Relaxed structures from a DFT study of gaseous In(OEt); name: ethoxoindium

They can include metastable forms and fragments. An ion may have rearranged or come apart. Learned potentials proposed many of the starting structures.

The neutral form of In(OEt) (2 C, 5 H, 1 In and 1 O atoms, singlet), relaxed in ωB97X-D3(BJ):
9
pbc="F F F"
In -1.052 -0.72 -2.506
C 0.588 -0.518 0.462
C -0.298 0.699 0.211
O -0.978 0.629 -1.007
H -0.016 -1.432 0.478
H 1.112 -0.444 1.42
H 1.34 -0.612 -0.329
H 0.325 1.606 0.236
H -1.02 0.792 1.035

The cation of In(OEt) (2 C, 5 H, 1 In and 1 O atoms, charge +1, doublet), relaxed in ωB97X-D3(BJ):
9
pbc="F F F"
In -1.145 -0.839 -2.821
C 0.627 -0.52 0.468
C -0.284 0.672 0.269
O -1.005 0.694 -0.89
H 0.052 -1.45 0.484
H 1.154 -0.441 1.42
H 1.38 -0.57 -0.324
H 0.245 1.648 0.31
H -1.025 0.807 1.085

The anion of In(OEt) (2 C, 5 H, 1 In and 1 O atoms, charge -1, doublet), relaxed in ωB97X-D3(BJ):
9
pbc="F F F"
In -1.971 -0.538 -2.29
C 0.739 -0.441 0.596
C -0.246 0.58 0.022
O -0.368 0.463 -1.353
H 0.375 -1.456 0.404
H 0.866 -0.315 1.68
H 1.713 -0.334 0.11
H 0.109 1.594 0.291
H -1.216 0.448 0.54
